Relaxed structures: R-3m NaScO2(0001) on P63/mmc MoS2(0001)

2 cells of NaScO2(0001) on 2 of MoS2(0001), with [11-20] along [11-20]; the film is strained by +0.6% and +0.6% in the plane and −0.2% along its normal. The learned potential PET-MAD placed the film on the substrate, for up to three pairs of terminations. DFT then relaxed up to 6 Å on each side of the interface, with the rest of the substrate held and the rest of the film rigid, and the same atoms of each slab alone.

The interface (8 Mo, 8 Na, 16 O, 16 S and 8 Sc atoms), relaxed in r2SCAN+rVV10:
56
Lattice="3.1748 0 0 0 5.4989 0 0 0 60.48" pbc="T T F"
S 1.586 0.918 7.804
S 3.174 3.667 7.804
Mo 3.173 1.833 9.36
Mo 1.585 4.583 9.36
S 1.585 0.918 10.915
S 3.173 3.668 10.915
S 0 1.833 13.965
S 1.587 4.582 13.965
Mo 1.587 0.916 15.521
Mo 0 3.666 15.521
S 0 1.833 17.077
S 1.587 4.582 17.077
S 1.587 0.916 20.166
S 0 3.666 20.166
Mo 0 1.833 21.722
Mo 1.587 4.582 21.722
S 1.587 0.916 23.278
S 0 3.666 23.278
S 0.006 1.828 26.322
S 1.594 4.58 26.326
Mo 1.594 0.921 27.883
Mo 0.006 3.654 27.878
S 0.006 1.824 29.444
S 1.594 4.584 29.429
Na 0.015 3.725 31.805
O 1.603 2.793 33.119
O 0.016 5.448 33.215
Sc 0.016 1.796 34.16
Sc 1.603 4.588 34.292
O 1.603 0.934 35.32
O 0.016 3.635 35.356
Na 0.016 0.007 36.912
Na 1.603 2.73 36.893
O 0.016 1.827 38.484
O 1.603 4.577 38.484
Sc 1.603 0.911 39.589
Sc 0.016 3.661 39.589
O 1.603 2.744 40.693
O 0.016 5.494 40.693
Na 0.016 1.828 42.26
Na 1.603 4.578 42.26
O 1.603 0.911 43.827
O 0.016 3.66 43.827
Sc 1.603 2.744 44.932
Sc 0.016 5.494 44.932
O 0.016 1.828 46.036
O 1.603 4.577 46.036
Na 1.603 0.902 47.601
Na 0.016 3.67 47.622
O 1.602 2.764 49.146
O 0.015 5.468 49.172
Sc 0.015 1.81 50.202
Sc 1.601 4.605 50.327
O 1.603 0.947 51.283
O 0.016 3.609 51.384
Na 1.605 2.677 52.677

The strained slab of R-3m NaScO2(0001) alone (8 Na, 16 O and 8 Sc atoms), relaxed in r2SCAN+rVV10:
32
Lattice="3.1748 0 0 0 5.4989 0 0 0 34.56" pbc="T T F"
Na 0.016 3.733 6.873
O 1.603 2.8 8.116
O 0.016 5.458 8.225
Sc 0.016 1.8 9.188
Sc 1.603 4.598 9.322
O 1.603 0.943 10.336
O 0.016 3.64 10.37
Na 0.016 0.011 11.941
Na 1.603 2.736 11.918
O 0.016 1.832 13.506
O 1.603 4.581 13.506
Sc 1.603 0.915 14.611
Sc 0.016 3.665 14.611
O 1.603 2.748 15.715
O 0.016 5.498 15.715
Na 0.016 1.832 17.282
Na 1.603 4.582 17.282
O 1.603 0.915 18.849
O 0.016 3.665 18.849
Sc 1.603 2.748 19.954
Sc 0.016 5.498 19.954
O 0.016 1.832 21.058
O 1.603 4.581 21.058
Na 1.603 0.906 22.623
Na 0.016 3.674 22.643
O 1.602 2.768 24.168
O 0.015 5.472 24.193
Sc 0.014 1.814 25.223
Sc 1.601 4.609 25.349
O 1.602 0.951 26.305
O 0.016 3.613 26.405
Na 1.605 2.681 27.698
